Relaxed structures from a DFT study of interstitial H near the interface of amorphous HfO2 on amorphous InGa3Zn2O8

They can include metastable forms and reference structures, such as a clean host or a free molecule. Learned potentials proposed many of the starting structures, and made any amorphous part.

A periodic cell (Ga60HHf80In20O320Zn40, charge -1), relaxed in HSE06:
521
Lattice="11 11 0 -11 11 0 0 0 25.96" pbc="T T T"
O -4.739 8.402 0.012
O 6.296 8.36 0.007
Ga 0.837 4.844 0.166
Ga 0.858 15.846 0.176
O 0.644 1.357 0.398
O 0.603 12.303 0.364
O 4.42 5.826 0.632
Ga -9.221 9.327 0.567
Ga 1.794 9.354 0.55
O -6.687 11.012 0.649
O 4.296 10.991 0.646
O 4.485 16.752 0.741
O 0.571 18.962 0.749
O 0.482 8.086 0.845
O -0.736 5.842 0.937
O -7.557 8.472 0.908
O 3.442 8.487 0.873
Zn -6.207 12.915 1.027
Zn 4.75 12.896 0.975
O -0.759 16.821 0.954
In -1.262 2.457 1.107
In -1.273 13.402 1.088
O -3.289 9.948 1.31
O 7.651 10.001 1.289
O 1.801 5.487 1.656
O -3.846 5.849 1.697
Zn -3.722 11.809 1.708
Zn 7.262 11.887 1.688
O 1.819 16.46 1.676
Zn 7.035 7.911 1.785
Zn -3.947 7.969 1.791
In -1.221 9.784 1.833
In 9.698 9.847 1.826
O -3.873 16.753 1.794
O -10.094 10.335 1.904
O 1.044 10.356 1.958
Ga -6.532 9.761 2.068
Ga 4.487 9.769 2.076
Ga -9.604 12.28 2.142
Ga 1.385 12.255 2.119
O 6.215 13.621 2.12
Zn 5.674 15.578 2.093
O -7.858 13.042 2.175
O 3.132 12.988 2.163
O -4.693 13.485 2.223
Ga 0.518 17.739 2.243
Ga 0.513 6.763 2.261
O -1.996 7.771 2.342
O -2.023 18.781 2.294
O 0.567 3.023 2.405
In 3.49 6.73 2.36
O 0.568 13.964 2.372
Ga -2.134 5.646 2.526
O -1.649 11.835 2.511
O 9.281 11.907 2.473
Ga -2.091 16.605 2.521
In 3.46 17.732 2.527
O -2.092 3.758 2.562
O -2.043 14.707 2.58
Zn 2.589 3.84 2.701
Zn 2.585 14.799 2.687
Zn -5.055 15.389 2.67
O 5.2 8.065 2.841
O -5.802 8.062 2.875
O -5.277 10.983 3.002
O 5.749 11.057 2.983
O 1.759 7.819 3.115
O 1.71 18.867 3.065
O -7.786 10.243 3.317
O 4.198 4.914 3.375
O 4.181 15.835 3.37
O 3.343 10.144 3.478
O -0.383 16.765 3.538
O -0.433 5.824 3.558
Zn 7.543 13.9 3.609
Ga 1.526 9.61 3.738
Ga -9.552 9.654 3.672
Zn -6.969 11.99 3.699
Zn 4.042 11.999 3.68
Zn -3.207 13.694 3.741
Ga 0.102 15.008 3.847
Ga 0.117 4.081 3.881
O -0.843 20.679 3.943
O -0.673 9.594 3.971
O -9.878 11.743 4.051
O 1.181 11.726 4.111
O -2.871 6.082 4.277
O -2.774 17.073 4.286
In -1.915 7.927 4.51
Ga -4.266 10.675 4.472
Ga 6.721 10.663 4.466
In -0.885 11.716 4.545
In 10.047 11.808 4.5
In -2.003 18.994 4.476
O 1.853 4.315 4.554
O -3.825 8.932 4.641
O 1.835 15.074 4.582
Ga 5.381 7.883 4.704
Ga -5.481 7.983 4.719
O 7.041 8.892 4.663
O -4.493 14.727 4.785
O 3.485 6.919 4.908
O 3.265 17.723 4.873
O -0.765 2.968 5.046
O -2.961 11.993 4.96
O 7.995 11.98 4.953
O -0.827 13.94 5.035
O 6.535 14.63 5.019
Ga 3.41 5.077 5.161
O -7.352 12.984 5.244
Ga 3.361 15.936 5.175
O 3.733 12.941 5.264
Ga -3.846 5.236 5.542
Ga -3.774 16.227 5.519
O 1.433 20.189 5.467
O 1.594 9.257 5.597
O 5.923 6.474 5.715
O -5.117 6.542 5.772
O -6.661 8.92 5.822
O -5.148 11.327 5.937
O 5.88 11.216 6.003
In -9.111 12.2 6.001
In 1.946 12.285 5.998
Ga 2.705 19.028 5.999
Zn -5.928 13.931 6.069
Ga 2.763 8.018 6.169
Zn 5.108 13.894 6.155
O 4.565 8.702 6.362
O -1.317 18.921 6.439
O -0.222 0.322 6.536
O -1.283 7.864 6.494
O -0.266 11.27 6.601
Zn 0.022 9.279 6.742
Zn -0.023 20.328 6.69
Ga -0.541 3.367 6.818
O 4.071 4.54 6.818
Ga -3.621 12.092 6.789
Ga 7.461 12.066 6.787
Ga -0.529 14.419 6.787
O 4.067 15.473 6.833
Ga -6.248 10.324 7.052
Ga 4.741 10.382 7.137
O -2.953 5.045 7.154
O -8.108 10.81 7.236
O -3.024 16.191 7.214
O 1.067 2.596 7.325
O -0.387 5.103 7.338
O 1.057 13.62 7.299
O -0.424 16.166 7.276
Zn 5.682 7.264 7.41
O 3.028 11.021 7.386
O -4.603 13.501 7.434
Zn -5.235 7.331 7.483
O -1.883 2.29 7.598
Ga -1.797 6.485 7.635
O 6.343 13.31 7.566
O -1.863 13.374 7.608
Ga -1.859 17.618 7.596
O 2.074 7.401 7.746
O 2.097 18.506 7.688
O -4.995 9.188 7.785
O 8.327 10.736 7.805
O -2.807 10.839 7.924
Ga 9.944 11.615 8.214
Ga -1.148 11.689 8.207
Zn 0.957 16.976 8.233
O 7.417 7.635 8.255
H -5.984 11.328 8.343
Zn 0.976 5.863 8.356
O -3.365 7.3 8.448
O 5.793 10.398 8.628
In -3.282 3.594 8.662
O 0.464 9.752 8.682
In -3.274 14.651 8.655
O 0.394 20.847 8.67
Ga 4.227 4.707 8.754
Ga -3.44 9.192 8.775
Ga 4.239 15.67 8.75
O -6.412 6.618 8.899
O 4.574 6.68 8.885
Ga 7.465 9.407 8.871
Ga -8.77 10.324 8.86
Ga 2.217 10.351 8.906
Zn 1.801 2.638 9.03
Zn 1.786 13.661 9.008
Zn -5.593 12.694 9.125
Zn 5.485 12.568 9.193
O -7.208 13.919 9.181
O 3.776 13.885 9.162
O -0.784 17.916 9.196
O -0.685 6.84 9.258
Ga 2.917 18.415 9.41
Ga 2.892 7.403 9.476
O 2.438 5.457 9.643
O -7.474 9.213 9.594
O 3.488 9.198 9.574
O 6.044 15.59 9.571
O -4.966 15.658 9.553
O 2.372 16.494 9.567
Ga -0.215 8.639 10.023
O -8.971 11.765 9.96
O 1.947 11.787 9.977
O -1.117 11.99 10.041
O 9.938 11.987 10.046
O -3.857 13.097 10.032
Ga -0.25 19.711 10.017
O -1.992 9.252 10.096
O 8.967 9.32 10.144
O 7.213 13.039 10.083
In -4.602 6.595 10.195
In 6.341 6.654 10.196
O -2.125 4.175 10.448
O -4.546 8.914 10.419
O -2.117 15.18 10.429
O 6.445 8.839 10.495
O 1.414 7.832 10.646
O 1.384 18.865 10.579
Ga -1.425 5.878 10.71
Ga 4.891 9.912 10.666
O 1.126 14.169 10.742
Ga -1.422 16.887 10.663
O 1.125 3.135 10.756
Ga -6.134 9.871 10.786
O -6.052 11.686 10.811
O 4.833 11.732 10.777
Ga 8.341 11.935 11.02
Ga -2.745 11.967 10.968
Zn 0.464 11.428 11.119
Zn -10.46 11.469 11.125
In -7.609 12.95 11.222
In 3.307 13.016 11.204
O -2.835 17.858 11.177
O -2.82 6.858 11.266
Ga 1.85 15.841 11.348
Ga 1.866 4.766 11.433
Zn -3.753 14.514 11.532
Zn 7.242 14.471 11.544
O 3.548 3.968 11.747
O 0.001 5.315 11.715
Ga -3.027 8.829 11.653
Ga 7.971 8.81 11.689
O 3.528 15.047 11.682
O -0.003 16.346 11.675
O 0.13 20.618 11.849
O -5.836 6.672 11.87
O 5.088 6.669 11.864
O 0.113 9.589 11.861
In -0.71 3.15 12.035
In -0.707 14.146 12.017
O -3.278 10.703 12.181
O 7.72 10.69 12.216
O 4.546 9.392 12.379
Ga 4.731 5.056 12.533
Ga 1.171 8.035 12.518
O -6.46 9.326 12.462
O -2.646 13.123 12.46
O 8.379 13.109 12.502
Ga 4.736 16.065 12.518
Ga 1.161 19.048 12.48
O 0.015 1.298 12.813
O 0.004 12.296 12.81
O 2.128 17.341 12.81
O 2.137 6.309 12.854
O -8.168 11.92 12.927
O 2.838 11.969 12.93
O -4.762 15.123 12.969
O 6.218 15.095 12.969
Zn -5.244 8.018 13.227
Zn 5.699 8.063 13.183
O 1.298 3.716 13.344
O 1.282 14.723 13.338
O -0.369 7.406 13.431
O 7.606 8.241 13.368
O -3.362 8.313 13.368
O -0.389 18.419 13.39
Zn -0.599 10.421 13.459
Zn 10.415 10.428 13.461
Zn 3.476 10.236 13.621
Zn -7.538 10.209 13.674
O -1.272 4.197 13.822
O -1.28 15.211 13.787
Hf 0.271 16.529 13.849
Hf 0.274 5.516 13.885
Hf 1.586 1.935 14.103
O 2.141 8.621 14.067
Hf -3.57 11.8 14.069
Hf 7.437 11.802 14.094
Hf 1.571 12.95 14.097
O 2.115 19.623 14.068
O 4.321 5.243 14.383
O 4.312 16.254 14.363
Zn -2.049 7.499 14.522
Zn -2.065 18.463 14.524
Hf 3.197 6.917 14.723
O -2.06 10.691 14.717
O 8.955 10.687 14.726
O -5.252 13.017 14.7
O 5.748 13.025 14.717
Hf 3.19 17.935 14.71
O -6.059 7.928 14.986
O 4.935 7.943 14.966
Hf -5.243 15.009 15.039
Hf 5.74 15.017 15.041
O -10.439 10.799 15.06
O 0.537 10.786 15.064
O -4.854 10.617 15.277
O 6.144 10.619 15.277
O -2.511 13.137 15.313
O 8.493 13.131 15.341
O 1.676 5.672 15.386
O 1.671 16.689 15.354
O 3.319 10.586 15.522
O -7.947 13.436 15.496
O 3.039 13.45 15.499
O -3.672 5.051 15.598
O -0.911 5.947 15.626
O -7.682 10.579 15.562
O -3.66 16.057 15.578
O -0.912 16.951 15.592
O 0.426 2.194 15.754
Hf -1.858 4.092 15.811
O 0.414 13.186 15.759
Hf -1.855 15.093 15.786
O -3.028 7.909 16.147
Hf 1.592 9.456 16.149
Hf -1.051 11.847 16.104
Hf 9.966 11.85 16.109
Hf -6.373 11.989 16.119
Hf 4.609 11.995 16.109
Hf -9.424 9.456 16.172
O -3.034 18.902 16.15
Hf -4.824 8.857 16.443
Hf 6.173 8.856 16.432
O 2.721 7.68 16.606
O 2.717 18.68 16.604
O 0.009 8.114 16.715
O 0.004 19.102 16.708
O -5.567 14.926 17.025
O 5.411 14.933 17.032
O -0.042 15.119 17.043
Hf 1.843 2.988 17.148
O -0.039 4.105 17.062
Hf 0.681 6.2 17.088
Hf 1.828 13.987 17.149
Hf 0.682 17.195 17.067
O 5.488 7.167 17.542
O -0.912 10.387 17.506
O 10.13 10.374 17.492
O -5.504 7.172 17.562
O -5.04 12.195 17.623
O 5.932 12.187 17.622
O -2.554 4.257 17.721
Hf -1.862 8.488 17.748
O -2.549 15.276 17.697
Hf -1.861 19.49 17.741
Hf -4.153 5.597 17.815
Hf -4.151 16.608 17.807
O -1.466 1.813 17.889
O -6.052 9.694 17.939
O -3.514 9.674 17.922
O 4.957 9.678 17.945
O 7.497 9.693 17.906
O -8.837 10.079 17.911
O 2.16 10.112 17.88
O -1.477 12.84 17.877
O -7.487 12.878 17.887
O 3.488 12.876 17.887
O 2.18 4.825 18.013
O 2.169 15.829 18.003
Hf -7.311 8.072 18.445
Hf 3.69 8.06 18.443
O 1.072 1.772 18.545
O 1.037 12.782 18.555
O -2.76 6.828 18.675
O -2.759 17.844 18.674
Hf -5.714 13.83 18.813
Hf 5.265 13.822 18.807
Hf -0.938 3.627 18.906
O -0.248 5.747 18.913
Hf -0.948 14.653 18.892
O -0.249 16.769 18.898
O 1.656 7.501 18.983
O 1.663 18.515 18.993
Hf -4.595 10.926 19.229
Hf 6.393 10.919 19.224
Hf -0.932 11.433 19.251
Hf 10.061 11.389 19.259
Hf -8.321 11.502 19.316
Hf 2.653 11.502 19.318
O 6.095 15.727 19.436
O -4.926 15.755 19.417
O -0.872 8.412 19.549
O -0.865 19.448 19.545
O 3.834 6.441 19.68
O 3.831 17.427 19.664
O -4.083 13.088 19.812
O 6.899 13.074 19.8
Hf 1.771 5.61 19.92
Hf 1.771 16.628 19.916
O -6.37 11.924 19.985
O 4.606 11.928 19.986
O -7.739 9.403 20.106
O 3.247 9.409 20.084
O -2.634 10.802 20.119
O 8.347 10.791 20.122
O -10.22 10.788 20.175
O 0.768 10.767 20.151
O 0.731 3.879 20.319
O -2.136 4.503 20.278
O 0.715 14.91 20.315
O -2.155 15.524 20.25
O -1.112 2.052 20.445
Hf -1.549 6.49 20.443
O -6.797 14.432 20.448
O 4.181 14.441 20.434
Hf -1.545 17.499 20.44
Hf 0.956 8.76 20.509
O -1.144 13.09 20.464
Hf 0.97 19.772 20.516
O -4.859 9.75 20.942
O 6.133 9.747 20.952
O -8.626 12.597 21.131
O 2.331 12.62 21.127
Hf 4.724 5.317 21.2
Hf 4.713 16.324 21.194
O 0.398 6.776 21.26
O -2.948 7.682 21.321
Hf -3.393 14.262 21.294
Hf 7.555 14.279 21.27
O 0.402 17.798 21.26
O -2.949 18.679 21.318
Hf 0.566 2.263 21.524
Hf 0.536 13.323 21.549
O 2.643 5.574 21.738
O 2.638 16.601 21.746
Hf -2.893 9.624 21.806
Hf 8.1 9.614 21.811
Hf 4.354 9.046 21.862
Hf -6.632 9.057 21.882
O -0.722 9.464 21.932
O -0.74 20.493 21.922
O -4.391 4.92 21.988
O -5.725 7.186 22.008
O 5.285 7.18 22.023
Hf -6.789 13.013 22.02
Hf 4.179 13.01 21.999
O -4.373 15.901 21.978
O 2.267 8.428 22.135
O 2.263 19.444 22.163
O -1.888 5.722 22.487
O -6.769 10.969 22.538
O 4.197 10.97 22.509
O -4.777 13.147 22.512
O 6.192 13.16 22.5
O -1.871 16.707 22.458
O -2.334 2.807 22.9
O -6.768 14.971 22.918
O 4.209 14.977 22.901
Hf -3.785 6.692 22.952
O -2.327 13.84 22.962
Hf -3.76 17.653 22.954
O 0.458 3.448 23.118
Hf 1.612 6.757 23.064
O 0.441 14.487 23.146
Hf 1.606 17.768 23.08
O 0.425 0.919 23.237
O 0.416 11.939 23.227
O -3.835 8.725 23.468
O 7.228 8.673 23.507
O -2.323 10.74 23.484
O 8.662 10.738 23.5
Hf -0.332 10.146 23.742
Hf -0.355 21.14 23.742
Hf -1.348 4.347 23.831
Hf -1.394 15.408 23.923
O 0.261 19.184 23.943
O 0.331 8.199 23.975
O -6.741 8.923 24.022
O 4.269 8.95 23.989
O -7.848 12.704 24.026
O 3.141 12.713 24.012
O 3.104 6.373 24.341
Hf -3.913 13.193 24.421
Hf 7.082 13.22 24.394
O 3.082 17.366 24.406
O 0.285 5.782 24.494
O 5.8 5.948 24.46
O -5.234 5.974 24.468
Hf 3.906 10.868 24.549
O 0.292 16.788 24.523
Hf -7.088 10.856 24.578
Hf 1.263 2.173 24.669
O -2.567 6.667 24.744
O -4.918 11.306 24.683
O 6.067 11.316 24.669
Hf 1.242 13.184 24.666
O -2.529 17.449 24.744
Hf 4.128 4.497 24.813
Hf 4.122 15.497 24.782
O -2.996 3.97 24.994
O -9.089 10.281 24.978
O 1.911 10.291 24.954
Hf -3.503 9.945 25.139
Hf 7.474 9.952 25.145
O -2.988 14.89 25.118
Hf 4.632 7.458 25.317
O 2.302 3.832 25.448
Hf -0.823 7.353 25.391
Hf -6.394 7.461 25.381
O -5.592 14.008 25.422
O 5.401 14.014 25.393
Hf -0.85 18.348 25.403
O -0.355 3.49 25.517
O -1.397 9.415 25.499
O -0.338 14.489 25.542
O 2.317 14.817 25.463
O -1.419 20.396 25.523
Zn -3.8 5.51 25.794
O -2.78 12.262 25.882
O 8.207 12.34 25.87
Zn -3.888 16.406 25.881
